Relaxed point defects in SnSi2Ge5 (I-4)

Each is one defect in a periodic cell, named by the atoms that it adds and removes. Nearby atoms may have rearranged, and its site needn't be the most stable one. Unless it was free, the lattice is the bulk crystal's, which may come from another functional.

One Sn vacancy (Ge30Si12Sn5, charge -2), loosely relaxed in r2SCAN:
47
Lattice="2.861 -8.583 -5.705 2.861 8.583 -5.705 8.583 -2.861 5.705" pbc="T T T"
Si 5.669 -2.781 -8.653
Ge 4.455 -4.343 -7.219
Ge 7.043 -1.385 -7.218
Ge 4.406 1.361 -7.219
Si 5.65 -5.784 -5.659
Sn 8.586 -2.869 -5.696
Si 11.512 -0.064 -5.665
Si 5.711 -0.019 -5.727
Sn 2.875 2.87 -5.724
Ge 4.067 -7.338 -4.573
Ge 13.092 -4.073 -4.578
Ge 7.072 -4.446 -4.24
Ge 4.342 -1.329 -4.225
Ge 10.095 -1.329 -4.201
Ge 7.074 1.311 -4.243
Ge 4.356 4.432 -4.228
Ge 5.656 -8.526 -2.918
Si 2.922 -5.803 -2.936
Ge 11.514 -2.935 -2.924
Si 8.598 -5.74 -2.831
Ge 5.722 -2.875 -2.846
Si 2.823 -0.035 -2.8
Si 8.579 0.01 -2.846
Ge 5.723 2.862 -2.842
Si 8.631 5.725 -2.787
Ge 7.295 -7.293 -1.502
Ge 4.127 -4.227 -1.507
Ge 9.919 -4.207 -1.48
Ge 7.265 -1.494 -1.461
Ge 4.15 1.52 -1.478
Ge 9.887 1.531 -1.473
Ge 7.283 4.2 -1.459
Ge 10.093 -10.17 -1.278
Ge 1.322 -1.229 -1.253
Sn 11.442 -5.756 -0.006
Sn 5.732 -5.731 -0.016
Si 8.59 -2.864 0.016
Si 2.811 -2.791 0.007
Sn 5.704 0.012 0.027
Si 8.66 2.917 0.08
Ge 9.954 -7.268 1.532
Ge 7.218 -4.197 1.491
Ge 4.217 -1.541 1.526
Ge 9.963 -1.527 1.49
Ge 7.248 1.544 1.488
Ge 8.627 -5.659 2.935
Ge 8.571 -0.054 2.941

One Sn vacancy (Ge30Si12Sn5, charge -4), loosely relaxed in r2SCAN:
47
Lattice="2.861 -8.583 -5.705 2.861 8.583 -5.705 8.583 -2.861 5.705" pbc="T T T"
Si 5.679 -2.804 -8.665
Ge 4.432 -4.345 -7.225
Ge 7.033 -1.378 -7.217
Ge 4.399 1.376 -7.22
Si 5.624 -5.798 -5.7
Sn 8.568 -2.871 -5.709
Si 5.708 -0.011 -5.739
Sn 2.862 2.85 -5.694
Ge 4.017 -7.366 -4.612
Ge 13.139 -4.098 -4.57
Ge 7.047 -4.458 -4.252
Ge 4.329 -1.302 -4.212
Ge 10.092 -1.313 -4.228
Ge 7.081 1.313 -4.245
Ge 4.38 4.422 -4.232
Ge 5.638 -8.537 -2.979
Si 2.908 -5.802 -2.986
Ge 11.528 -2.914 -2.965
Si 8.583 -5.732 -2.855
Ge 5.717 -2.878 -2.859
Si 8.585 0.003 -2.854
Si 2.792 -0.065 -2.761
Ge 5.735 2.863 -2.842
Ge 7.246 -7.265 -1.506
Ge 4.134 -4.259 -1.503
Ge 9.931 -4.209 -1.502
Ge 7.259 -1.492 -1.457
Ge 4.16 1.492 -1.474
Ge 9.901 1.523 -1.465
Ge 7.31 4.227 -1.463
Ge 10.179 -10.207 -1.113
Ge 1.29 -1.203 -1.101
Si 8.623 -8.629 -0.048
Sn 5.748 -5.705 -0.009
Sn 11.44 -5.749 -0.004
Si 8.598 -2.87 0.001
Si 2.832 -2.813 -0.05
Sn 5.718 0.015 0.04
Si 8.675 2.936 0.05
Ge 9.902 -7.265 1.512
Ge 7.233 -4.173 1.531
Ge 4.233 -1.585 1.523
Ge 9.943 -1.548 1.52
Ge 7.284 1.559 1.498
Ge 8.668 -5.639 2.966
Si 5.813 -2.786 2.951
Ge 8.531 -0.064 2.955

One Sn vacancy (Ge30Si12Sn5, charge -1, atomic moments summing to 0.5 μB), loosely relaxed in r2SCAN:
47
Lattice="2.861 -8.583 -5.705 2.861 8.583 -5.705 8.583 -2.861 5.705" pbc="T T T"
Si 5.685 -2.766 -8.682
Ge 4.452 -4.31 -7.236
Ge 7.023 -1.369 -7.225
Ge 4.398 1.353 -7.228
Si 5.676 -5.743 -5.685
Sn 8.587 -2.862 -5.722
Si 5.698 -0.013 -5.72
Si 11.469 -0.014 -5.653
Si 5.721 5.738 -5.665
Ge 4.093 -7.287 -4.63
Ge 13.051 -4.116 -4.633
Ge 7.077 -4.419 -4.245
Ge 4.335 -1.327 -4.209
Ge 10.075 -1.322 -4.214
Ge 7.075 1.307 -4.245
Ge 4.359 4.406 -4.225
Ge 11.519 -2.918 -2.96
Ge 5.641 -8.539 -2.938
Si 2.895 -5.804 -2.946
Si 8.597 -5.728 -2.844
Ge 5.723 -2.871 -2.842
Si 2.826 -0.019 -2.778
Si 8.566 -0.003 -2.846
Ge 5.727 2.848 -2.843
Ge 11.478 2.926 -2.738
Si 8.65 5.714 -2.745
Ge 7.272 -7.262 -1.528
Ge 4.147 -4.252 -1.522
Ge 9.929 -4.205 -1.501
Ge 7.261 -1.5 -1.454
Ge 4.166 1.522 -1.466
Ge 9.872 1.507 -1.473
Ge 7.276 4.182 -1.459
Ge 10.063 -10.115 -1.218
Ge 1.4 -1.299 -1.215
Sn 5.738 -5.727 0.007
Sn 11.443 -5.739 -0.009
Si 8.602 -2.864 0.01
Sn 5.702 -0.004 0.035
Sn 11.451 0.002 -0.018
Si 8.632 2.872 0.073
Ge 9.95 -7.244 1.529
Ge 7.239 -4.184 1.505
Ge 4.237 -1.553 1.547
Ge 9.962 -1.538 1.502
Ge 7.233 1.517 1.508
Ge 8.587 -0.062 2.959

One Sn vacancy (Ge30Si12Sn5, charge -3, atomic moments summing to 0.6 μB), loosely relaxed in r2SCAN:
47
Lattice="2.861 -8.583 -5.705 2.861 8.583 -5.705 8.583 -2.861 5.705" pbc="T T T"
Si 5.672 -2.791 -8.656
Ge 4.449 -4.347 -7.217
Ge 7.046 -1.382 -7.222
Ge 4.405 1.369 -7.221
Si 5.647 -5.785 -5.673
Sn 8.584 -2.868 -5.705
Si 5.719 -0.014 -5.74
Sn 2.872 2.863 -5.712
Ge 4.054 -7.331 -4.572
Ge 13.097 -4.097 -4.56
Ge 7.067 -4.446 -4.241
Ge 4.344 -1.315 -4.226
Ge 10.094 -1.319 -4.211
Ge 7.079 1.314 -4.242
Ge 4.366 4.43 -4.225
Si 2.918 -5.793 -2.952
Ge 5.654 -8.53 -2.947
Ge 5.716 -2.879 -2.85
Ge 11.513 -2.925 -2.94
Si 8.593 -5.739 -2.842
Si 2.817 -0.055 -2.789
Si 8.581 0.006 -2.849
Ge 5.725 2.861 -2.841
Ge 7.278 -7.284 -1.503
Ge 4.13 -4.239 -1.494
Ge 9.918 -4.206 -1.484
Ge 7.261 -1.496 -1.457
Ge 4.15 1.505 -1.474
Ge 9.895 1.529 -1.472
Ge 7.297 4.209 -1.464
Ge 10.119 -10.177 -1.221
Ge 1.306 -1.219 -1.199
Si 8.639 -8.636 0.003
Sn 11.44 -5.755 -0.006
Sn 5.742 -5.722 -0.019
Si 8.589 -2.868 0.017
Si 2.814 -2.8 -0.023
Sn 5.703 0.007 0.033
Si 8.661 2.919 0.062
Ge 9.932 -7.269 1.526
Ge 7.22 -4.191 1.512
Ge 4.215 -1.564 1.522
Ge 9.958 -1.538 1.508
Ge 7.26 1.548 1.488
Ge 8.648 -5.654 2.94
Si 5.781 -2.827 2.924
Ge 8.556 -0.053 2.941

One Ge vacancy (Ge29Si12Sn6, charge -2), loosely relaxed in r2SCAN:
47
Lattice="2.861 -8.583 -5.705 2.861 8.583 -5.705 8.583 -2.861 5.705" pbc="T T T"
Sn 5.726 0.003 -11.394
Si 5.776 -2.887 -8.545
Ge 8.584 -0.015 -8.546
Si 5.718 2.857 -8.525
Ge 4.434 -4.368 -7.176
Ge 7.06 -1.376 -7.135
Ge 4.401 1.354 -7.135
Si 5.778 -5.812 -5.761
Sn 8.684 -2.96 -5.799
Sn 2.862 -2.865 -5.696
Si 11.429 -0.005 -5.692
Si 5.695 5.709 -5.659
Si 5.774 0.032 -5.645
Sn 8.499 2.798 -5.602
Sn 2.911 2.911 -5.619
Ge 7.088 -4.411 -4.285
Ge 4.369 -7.019 -4.223
Ge 12.821 -4.432 -4.229
Ge 10.052 -1.351 -4.244
Ge 4.353 -1.301 -4.227
Ge 4.511 4.3 -4.079
Ge 6.875 1.466 -3.992
Si 8.563 -5.734 -2.872
Ge 5.734 -2.869 -2.867
Si 8.543 0.025 -2.86
Ge 11.46 -2.863 -2.833
Si 2.909 0.039 -2.781
Ge 11.418 2.86 -2.827
Si 8.549 5.698 -2.792
Ge 4.386 1.764 -1.812
Ge 7.076 3.98 -1.813
Ge 9.897 -9.936 -1.489
Ge 7.239 -7.206 -1.45
Ge 9.882 -4.231 -1.483
Ge 1.541 -1.492 -1.484
Ge 7.252 -1.477 -1.474
Ge 4.191 -4.216 -1.449
Ge 9.869 1.496 -1.442
Sn 5.628 0.09 -0.104
Si 8.571 -2.86 0.008
Si 8.526 2.935 -0.032
Ge 7.209 1.537 1.423
Ge 9.939 -7.272 1.497
Ge 7.189 -4.163 1.478
Ge 9.96 -1.556 1.48
Ge 4.26 -1.521 1.452
Ge 8.591 0.009 2.845

One Ge vacancy (Ge29Si12Sn6, charge -4), loosely relaxed in r2SCAN:
47
Lattice="2.861 -8.583 -5.705 2.861 8.583 -5.705 8.583 -2.861 5.705" pbc="T T T"
Si 5.659 -2.814 -8.71
Ge 4.41 -4.349 -7.287
Ge 7.018 -1.423 -7.235
Ge 4.35 1.348 -7.226
Si 5.641 -5.784 -5.801
Si 5.685 -0.044 -5.776
Sn 8.55 -2.911 -5.726
Sn 3.862 -7.509 -4.776
Ge 13.073 -4.138 -4.592
Ge 7.017 -4.487 -4.281
Ge 4.301 -1.333 -4.253
Ge 10.068 -1.343 -4.253
Ge 7.064 1.279 -4.288
Ge 4.351 4.394 -4.271
Ge 5.648 -8.605 -2.979
Si 2.823 -5.794 -2.968
Ge 11.487 -2.945 -2.978
Si 8.545 -5.777 -2.888
Ge 5.679 -2.911 -2.887
Si 8.555 -0.029 -2.885
Ge 5.724 2.835 -2.896
Si 2.777 -0.086 -2.806
Ge 7.232 -7.311 -1.525
Ge 4.102 -4.287 -1.52
Ge 9.89 -4.252 -1.532
Ge 7.226 -1.524 -1.488
Ge 4.159 1.473 -1.533
Ge 9.868 1.494 -1.496
Ge 7.285 4.196 -1.499
Ge 10.131 -10.206 -1.17
Ge 1.295 -1.255 -1.163
Si 8.602 -8.65 -0.057
Sn 5.727 -5.742 -0.051
Si 2.816 -2.844 -0.073
Sn 11.411 -5.785 -0.036
Si 8.568 -2.899 -0.03
Sn 5.673 -0.025 0.009
Sn 11.4 -0.039 -0.007
Si 8.63 2.894 0.019
Ge 9.858 -7.273 1.498
Ge 7.205 -4.203 1.492
Ge 4.215 -1.635 1.508
Ge 9.905 -1.573 1.497
Ge 7.237 1.521 1.459
Ge 8.624 -5.66 2.93
Si 5.794 -2.828 2.91
Ge 8.497 -0.078 2.915

One Ge vacancy (Ge29Si12Sn6, charge -1, atomic moments summing to 0.5 μB), loosely relaxed in r2SCAN:
47
Lattice="2.861 -8.583 -5.705 2.861 8.583 -5.705 8.583 -2.861 5.705" pbc="T T T"
Si 5.734 -2.837 -8.533
Si 5.734 2.857 -8.541
Ge 4.419 -4.358 -7.192
Ge 7.065 -1.351 -7.138
Ge 4.422 1.364 -7.136
Si 5.8 -5.783 -5.803
Sn 8.67 -2.955 -5.804
Sn 2.864 -8.57 -5.696
Si 11.434 -0.001 -5.69
Si 5.762 0.041 -5.611
Sn 8.499 2.809 -5.586
Sn 2.918 2.898 -5.601
Si 5.709 5.695 -5.632
Ge 4.394 -7.013 -4.257
Ge 7.092 -4.413 -4.288
Ge 12.791 -4.399 -4.255
Ge 10.059 -1.354 -4.256
Ge 4.343 -1.324 -4.225
Ge 6.928 1.428 -3.954
Ge 4.472 4.329 -4.035
Si 8.556 -5.731 -2.864
Ge 5.73 -2.877 -2.863
Ge 5.728 -8.579 -2.85
Ge 11.452 -2.853 -2.818
Si 2.888 0.001 -2.79
Si 8.567 -0.01 -2.822
Ge 11.418 2.849 -2.818
Si 8.57 5.722 -2.808
Ge 4.376 1.715 -1.861
Ge 7.082 4.017 -1.856
Ge 9.903 -9.923 -1.493
Ge 9.885 -4.235 -1.482
Ge 1.529 -1.517 -1.457
Ge 7.25 -1.503 -1.462
Ge 7.235 -7.208 -1.44
Ge 4.188 -4.228 -1.441
Ge 9.879 1.491 -1.428
Sn 5.639 0.094 -0.117
Si 8.507 2.932 -0.054
Sn 11.437 -5.737 0.009
Si 8.573 -2.878 0.013
Ge 4.264 -1.504 1.446
Ge 7.194 1.546 1.419
Ge 9.938 -7.274 1.503
Ge 7.2 -4.17 1.488
Ge 9.955 -1.572 1.478
Ge 8.592 0.011 2.827

One Ge vacancy (Ge29Si12Sn6, charge -3, atomic moments summing to 0.6 μB), loosely relaxed in r2SCAN:
47
Lattice="2.861 -8.583 -5.705 2.861 8.583 -5.705 8.583 -2.861 5.705" pbc="T T T"
Si 5.656 -2.809 -8.705
Si 5.677 2.781 -8.655
Ge 4.409 -4.348 -7.287
Ge 7.014 -1.425 -7.23
Ge 4.345 1.338 -7.226
Si 5.643 -5.782 -5.792
Si 5.677 -0.046 -5.761
Sn 8.55 -2.912 -5.723
Si 11.473 -0.075 -5.735
Sn 3.889 -7.52 -4.763
Ge 13.068 -4.124 -4.598
Ge 7.023 -4.49 -4.281
Ge 10.067 -1.35 -4.251
Ge 7.06 1.276 -4.287
Ge 4.343 4.391 -4.271
Ge 4.301 -1.347 -4.249
Ge 11.481 -2.952 -2.969
Ge 5.66 -8.607 -2.942
Si 8.552 -5.776 -2.88
Ge 5.688 -2.909 -2.888
Si 8.554 -0.028 -2.883
Ge 5.724 2.833 -2.897
Si 2.787 -0.062 -2.819
Ge 7.251 -7.309 -1.52
Ge 4.104 -4.278 -1.538
Ge 9.888 -4.251 -1.528
Ge 7.227 -1.523 -1.492
Ge 4.162 1.486 -1.534
Ge 9.859 1.497 -1.499
Ge 7.272 4.188 -1.499
Ge 10.105 -10.212 -1.222
Ge 1.317 -1.26 -1.209
Sn 11.412 -5.781 -0.039
Sn 5.718 -5.749 -0.044
Si 8.566 -2.895 -0.031
Si 2.812 -2.843 -0.047
Sn 5.678 -0.018 0.004
Sn 11.401 -0.03 -0.019
Si 8.627 2.895 0.031
Ge 9.88 -7.269 1.498
Ge 7.199 -4.207 1.473
Ge 4.217 -1.616 1.501
Ge 9.907 -1.564 1.482
Ge 7.231 1.52 1.459
Ge 8.604 -5.661 2.929
Si 5.777 -2.854 2.904
Ge 8.504 -0.079 2.914

One Ge vacancy (Ge29Si12Sn6, charge +1, atomic moments summing to 0.5 μB), loosely relaxed in r2SCAN:
47
Lattice="2.861 -8.583 -5.705 2.861 8.583 -5.705 8.583 -2.861 5.705" pbc="T T T"
Ge 8.465 -0.124 -8.666
Si 5.576 2.735 -8.672
Si 5.733 -2.846 -8.595
Ge 4.382 -4.357 -7.28
Ge 7.01 -1.412 -7.164
Ge 4.341 1.329 -7.172
Si 5.564 -5.881 -5.828
Sn 8.53 -2.957 -5.686
Si 5.676 -0.033 -5.703
Si 11.373 -0.014 -5.71
Sn 8.568 2.833 -5.728
Sn 3.638 -7.761 -5.004
Ge 6.938 -4.543 -4.286
Ge 12.993 -4.199 -4.313
Ge 4.31 -1.385 -4.254
Ge 7.074 1.288 -4.256
Ge 10.029 -1.359 -4.237
Ge 4.383 4.395 -4.234
Si 8.541 -5.768 -2.909
Ge 5.685 -2.917 -2.885
Ge 11.427 -2.887 -2.868
Si 2.85 -0.014 -2.874
Si 8.557 -0.012 -2.863
Ge 5.758 2.851 -2.87
Ge 7.181 -7.277 -1.615
Ge 4.119 -4.329 -1.599
Ge 9.859 -4.27 -1.527
Ge 7.237 -1.53 -1.51
Ge 4.192 1.487 -1.549
Ge 9.898 1.5 -1.498
Ge 7.282 4.223 -1.483
Ge 10.056 -9.937 -1.319
Ge 1.558 -1.339 -1.298
Sn 11.407 -5.771 -0.049
Si 2.902 -2.894 0.005
Si 8.575 -2.876 -0.043
Sn 5.727 0.006 -0.027
Sn 11.428 0.021 0.01
Si 8.682 2.936 0.002
Ge 9.934 -1.563 1.448
Ge 7.249 1.582 1.424
Ge 9.862 -7.238 1.467
Ge 7.23 -4.187 1.454
Ge 4.3 -1.59 1.491
Ge 8.568 -0.014 2.821
Ge 8.598 -5.625 2.963
Si 5.834 -2.863 2.963

One Si vacancy (Ge30Si11Sn6, charge -2), relaxed in r2SCAN:
47
Lattice="2.861 -8.583 -5.705 2.861 8.583 -5.705 8.583 -2.861 5.705" pbc="T T T"
Sn 5.721 -0.004 -11.394
Si 5.715 -2.817 -8.567
Ge 8.558 0.003 -8.549
Si 5.744 2.825 -8.55
Ge 4.394 -4.29 -7.159
Ge 6.738 -1.039 -7.154
Ge 4.674 1.082 -7.192
Si 5.746 -5.687 -5.742
Sn 8.438 -2.71 -5.747
Sn 3.016 2.727 -5.729
Si 5.721 5.689 -5.703
Sn 2.947 -2.774 -5.56
Sn 8.511 2.766 -5.582
Ge 4.607 -1.048 -4.382
Ge 6.849 1.031 -4.421
Ge 4.398 -7.005 -4.267
Ge 12.769 -4.43 -4.249
Ge 7.065 -4.35 -4.22
Ge 10.046 -1.296 -4.227
Ge 4.376 4.381 -4.196
Ge 11.46 -2.868 -2.854
Ge 5.658 -2.807 -2.868
Si 2.912 -0.066 -2.877
Si 8.538 0.046 -2.882
Ge 5.793 2.791 -2.907
Si 8.58 -5.694 -2.848
Ge 11.449 2.839 -2.826
Si 8.586 5.715 -2.847
Ge 9.909 -9.936 -1.472
Ge 7.238 -7.176 -1.469
Ge 1.556 -1.496 -1.462
Ge 7.288 -1.518 -1.492
Ge 9.921 1.434 -1.465
Ge 4.173 1.509 -1.504
Ge 7.202 4.252 -1.479
Ge 4.217 -4.261 -1.449
Ge 9.932 -4.246 -1.443
Si 8.569 -8.572 -0.006
Si 8.6 -2.862 0.009
Sn 5.716 -0.009 -0.02
Si 8.56 2.847 -0.011
Ge 9.949 -7.276 1.484
Ge 7.22 -4.2 1.467
Ge 4.22 -1.557 1.48
Ge 9.992 -1.557 1.492
Ge 7.204 1.541 1.484
Ge 8.613 0.023 2.859

One Si vacancy (Ge30Si11Sn6, charge -4), relaxed in r2SCAN:
47
Lattice="2.861 -8.583 -5.705 2.861 8.583 -5.705 8.583 -2.861 5.705" pbc="T T T"
Si 5.709 -2.874 -8.558
Ge 4.677 1.567 -7.419
Ge 7.03 -1.352 -7.18
Ge 4.403 -4.355 -7.127
Si 5.657 0.028 -5.754
Sn 2.948 2.79 -5.802
Si 5.68 -5.807 -5.672
Sn 8.574 -2.852 -5.687
Sn 2.95 -8.48 -5.613
Ge 7.112 1.3 -4.285
Ge 4.352 4.416 -4.266
Ge 7.054 -4.417 -4.228
Ge 12.809 -4.365 -4.224
Ge 4.384 -1.351 -4.234
Ge 10.13 -1.306 -4.237
Ge 4.197 -6.804 -3.973
Ge 5.675 -8.544 -2.927
Si 2.87 -0.025 -2.862
Si 8.608 0.013 -2.871
Ge 5.745 2.852 -2.898
Si 8.555 -5.732 -2.838
Ge 5.662 -2.93 -2.772
Ge 11.508 -2.806 -2.766
Ge 3.889 -4.454 -1.737
Ge 7.222 -7.242 -1.465
Ge 9.921 -4.245 -1.467
Ge 7.283 -1.506 -1.5
Ge 4.182 1.511 -1.488
Ge 9.937 1.514 -1.474
Ge 7.269 4.234 -1.478
Ge 9.883 -9.938 -1.415
Ge 1.514 -1.483 -1.443
Sn 5.636 -5.636 -0.112
Si 2.916 -2.911 -0.074
Si 8.627 -8.475 0.034
Si 8.585 -2.872 -0.003
Sn 5.716 -0.022 -0.003
Si 8.597 2.864 -0.003
Sn 11.358 -5.8 0.102
Ge 7.181 -4.188 1.462
Ge 4.186 -1.565 1.483
Ge 9.975 -1.529 1.458
Ge 7.219 1.545 1.486
Ge 10.092 -7.472 1.748
Ge 8.617 -5.728 2.783
Si 5.73 -2.835 2.845
Ge 8.593 -0.01 2.874

One Si vacancy (Ge30Si11Sn6, charge -1, atomic moments summing to 0.6 μB), loosely relaxed in r2SCAN:
47
Lattice="2.861 -8.583 -5.705 2.861 8.583 -5.705 8.583 -2.861 5.705" pbc="T T T"
Si 5.712 -2.83 -8.6
Ge 4.413 -4.29 -7.17
Ge 6.753 -1.07 -7.213
Ge 4.658 1.096 -7.232
Sn 8.444 -2.699 -5.754
Sn 2.861 -8.576 -5.707
Si 5.749 -5.665 -5.724
Sn 2.99 2.693 -5.735
Si 5.714 5.689 -5.717
Sn 3.012 -2.714 -5.609
Sn 8.448 2.712 -5.638
Ge 4.393 -7 -4.286
Ge 12.772 -4.43 -4.277
Ge 10.071 -1.269 -4.259
Ge 6.794 1.007 -4.293
Ge 7.094 -4.343 -4.218
Ge 4.653 -1.023 -4.249
Ge 4.363 4.37 -4.233
Ge 5.694 -8.578 -2.878
Si 2.879 -5.752 -2.875
Ge 11.454 -2.863 -2.884
Si 8.544 -0.002 -2.852
Ge 5.741 2.815 -2.869
Si 8.577 5.713 -2.855
Si 8.592 -5.692 -2.838
Ge 5.717 -2.827 -2.824
Si 2.911 -0.008 -2.831
Ge 11.454 2.839 -2.83
Ge 9.911 -9.941 -1.488
Ge 7.233 -7.193 -1.494
Ge 4.187 -4.258 -1.471
Ge 1.558 -1.492 -1.469
Ge 9.923 1.431 -1.474
Ge 7.21 4.253 -1.484
Ge 9.938 -4.223 -1.447
Ge 7.297 -1.525 -1.434
Ge 4.182 1.519 -1.446
Si 8.601 -8.541 -0.033
Si 8.578 -2.907 0.041
Sn 5.719 -0.008 0.016
Si 8.553 2.84 -0.019
Ge 9.988 -7.224 1.461
Ge 7.172 -4.256 1.474
Ge 4.211 -1.571 1.471
Ge 9.966 -1.57 1.507
Ge 7.21 1.542 1.492
Ge 8.613 0.028 2.867

One Si vacancy (Ge30Si11Sn6, charge -3, atomic moments summing to 0.6 μB), loosely relaxed in r2SCAN:
47
Lattice="2.861 -8.583 -5.705 2.861 8.583 -5.705 8.583 -2.861 5.705" pbc="T T T"
Sn 5.734 -0.002 -11.392
Si 5.751 -2.803 -8.521
Ge 8.534 -0.033 -8.504
Si 5.707 2.822 -8.523
Ge 4.396 -4.299 -7.154
Ge 4.666 1.114 -7.062
Ge 6.744 -1.067 -7.014
Sn 8.481 -2.765 -5.773
Sn 2.961 2.781 -5.759
Si 5.73 -5.708 -5.723
Si 5.725 5.698 -5.708
Sn 2.944 -2.768 -5.582
Sn 8.508 2.769 -5.604
Ge 6.806 1.015 -4.473
Ge 4.635 -1.045 -4.415
Ge 4.382 -7.021 -4.224
Ge 7.082 -4.372 -4.229
Ge 12.792 -4.419 -4.22
Ge 10.06 -1.322 -4.238
Ge 4.35 4.398 -4.207
Ge 5.671 -2.817 -2.891
Si 2.922 -0.055 -2.91
Si 8.519 0.042 -2.932
Ge 5.779 2.787 -2.937
Si 8.583 -5.704 -2.847
Ge 11.492 -2.823 -2.825
Ge 11.451 2.851 -2.837
Ge 9.911 -9.946 -1.468
Ge 7.241 -7.192 -1.47
Ge 4.21 -4.253 -1.463
Ge 9.94 -4.236 -1.459
Ge 1.566 -1.485 -1.475
Ge 7.28 -1.508 -1.502
Ge 4.171 1.504 -1.501
Ge 9.891 1.451 -1.488
Ge 7.224 4.226 -1.494
Si 8.575 -8.572 -0.008
Si 8.595 -2.861 -0.01
Sn 5.717 -0.008 -0.017
Si 8.58 2.861 -0.012
Ge 9.963 -7.268 1.48
Ge 7.218 -4.198 1.456
Ge 4.213 -1.542 1.487
Ge 9.981 -1.547 1.476
Ge 7.214 1.543 1.478
Si 5.728 -2.868 2.846
Ge 8.61 0.015 2.86

One interstitial Sn atom (Ge30Si12Sn7, charge +2), relaxed in r2SCAN:
49
Lattice="2.861 -8.583 -5.705 2.861 8.583 -5.705 8.583 -2.861 5.705" pbc="T T T"
Si 5.659 -2.784 -8.561
Ge 8.532 0.052 -8.551
Ge 4.387 -4.321 -7.199
Ge 7.025 -1.346 -7.19
Ge 4.406 1.394 -7.207
Si 5.678 -0.018 -5.758
Si 5.667 -5.687 -5.71
Sn 8.541 -2.825 -5.681
Ge 4.129 4.642 -4.454
Ge 7.123 1.281 -4.374
Ge 4.319 -1.287 -4.255
Ge 10.127 -1.317 -4.291
Ge 4.319 -7.009 -4.242
Ge 7.038 -4.38 -4.237
Ge 12.805 -4.293 -4.173
Sn 5.567 3.035 -3.02
Si 2.829 -5.694 -2.891
Si 8.541 -5.673 -2.871
Ge 5.671 -2.83 -2.89
Si 2.816 0.031 -2.917
Si 8.614 -0.028 -2.945
Ge 11.408 -2.811 -2.848
Ge 9.906 -9.908 -1.502
Ge 7.266 -7.203 -1.513
Ge 4.145 -4.209 -1.509
Ge 9.874 -4.199 -1.494
Ge 7.233 -1.502 -1.499
Ge 1.511 -1.429 -1.545
Ge 9.96 1.539 -1.549
Ge 4.059 1.476 -1.439
Ge 7.167 1.495 -1.435
Ge 7.332 4.353 -1.414
Si 8.588 -8.549 -0.055
Sn 5.734 -5.683 -0.075
Si 2.83 -2.793 -0.114
Sn 11.394 -0.014 -0.071
Sn 11.43 -11.41 -0.031
Sn 11.421 -5.692 -0.029
Si 8.573 -2.835 -0.032
Sn 5.574 -0.104 0.108
Si 8.659 2.916 0.05
Ge 9.931 -7.244 1.438
Ge 7.199 -4.144 1.424
Ge 9.913 -1.503 1.444
Ge 7.183 1.554 1.51
Ge 4.077 -1.622 1.568
Ge 8.596 -5.663 2.767
Si 5.752 -2.823 2.823
Ge 8.592 0.022 2.84

One interstitial Sn atom (Ge30Si12Sn7, charge -2), loosely relaxed in r2SCAN:
49
Lattice="2.861 -8.583 -5.705 2.861 8.583 -5.705 8.583 -2.861 5.705" pbc="T T T"
Sn 5.71 -0.002 -11.368
Si 5.64 2.855 -8.503
Si 5.775 -2.782 -8.447
Ge 4.4 -4.291 -7.147
Ge 6.994 -1.232 -7.055
Ge 4.323 1.437 -7.083
Sn 8.568 -2.881 -5.774
Sn 2.847 -2.799 -5.677
Si 5.554 -5.682 -5.587
Si 5.671 0.2 -5.538
Ge 7.518 1.187 -4.372
Ge 10.227 -1.49 -4.291
Ge 4.234 4.635 -4.287
Ge 7.068 -4.401 -4.235
Ge 4.282 -7.031 -4.12
Ge 12.893 -4.414 -4.101
Ge 4.308 -1.235 -4.145
Sn 4.743 2.25 -3.518
Si 8.78 -0.207 -2.966
Si 8.616 -5.693 -2.878
Ge 5.69 -2.854 -2.865
Ge 11.352 2.788 -2.874
Ge 5.736 -8.59 -2.849
Ge 11.526 -2.9 -2.823
Si 2.621 -0.07 -2.809
Ge 6.945 2.118 -2.188
Ge 9.705 1.515 -1.603
Ge 9.959 -9.909 -1.49
Ge 7.331 -7.212 -1.537
Ge 4.141 -4.214 -1.468
Ge 9.889 -4.181 -1.466
Ge 1.405 -1.595 -1.472
Ge 7.262 -1.483 -1.538
Ge 7.437 4.355 -1.489
Ge 3.714 1.382 -1.3
Sn 5.799 0.233 -0.2
Sn 5.845 -5.649 -0.108
Sn 11.316 0.178 -0.059
Si 8.607 -8.593 -0.032
Si 2.883 -2.786 -0.008
Si 8.571 -2.796 -0.029
Si 8.687 2.98 0.029
Ge 4.322 -1.407 1.379
Ge 7.28 1.647 1.449
Ge 9.927 -7.264 1.478
Ge 7.263 -4.127 1.464
Ge 9.915 -1.462 1.457
Si 5.78 -2.754 2.782
Ge 8.594 0.078 2.846

One interstitial Sn atom (Ge30Si12Sn7, charge -4), loosely relaxed in r2SCAN:
49
Lattice="2.861 -8.583 -5.705 2.861 8.583 -5.705 8.583 -2.861 5.705" pbc="T T T"
Si 5.628 2.738 -8.658
Ge 8.54 0.011 -8.553
Si 5.581 -2.737 -8.472
Ge 4.617 0.431 -8.265
Ge 4.341 -4.312 -7.109
Ge 6.943 -1.276 -7.116
Sn 4.946 2.511 -6.156
Si 5.735 -5.674 -5.703
Sn 8.556 -2.797 -5.703
Si 5.607 0.092 -5.75
Sn 8.506 2.89 -5.689
Si 5.672 5.668 -5.698
Sn 14.234 -2.952 -5.646
Si 11.34 0.016 -5.632
Ge 4.383 -7.049 -4.293
Ge 7.086 -4.352 -4.205
Ge 4.337 -1.226 -4.209
Ge 7.07 1.274 -4.184
Ge 12.592 -4.351 -4.096
Ge 10.024 -1.309 -4.13
Ge 4.242 4.598 -4.033
Ge 5.768 -2.757 -2.851
Ge 5.689 2.907 -2.917
Si 8.547 -5.7 -2.819
Si 2.833 0.05 -2.816
Si 8.576 0.067 -2.84
Ge 11.424 2.907 -2.817
Si 8.5 5.739 -2.79
Ge 10.876 -1.934 -1.898
Ge 4.167 -4.179 -1.595
Ge 9.849 -4.164 -1.464
Ge 4.178 1.571 -1.465
Ge 9.764 1.638 -1.487
Ge 7.209 -7.199 -1.435
Ge 1.556 -1.471 -1.436
Ge 7.285 -1.416 -1.441
Ge 7.189 4.23 -1.431
Ge 9.802 -9.95 -1.343
Sn 5.669 0.019 0.032
Si 8.527 2.914 0.02
Sn 11.361 -5.661 0.059
Si 8.48 -2.885 0.055
Sn 11.005 0.275 0.309
Ge 9.883 -7.249 1.525
Ge 4.155 -1.558 1.502
Ge 7.181 1.566 1.518
Ge 7.106 -4.151 1.555
Ge 9.77 -1.56 1.627
Ge 8.459 0.01 2.992
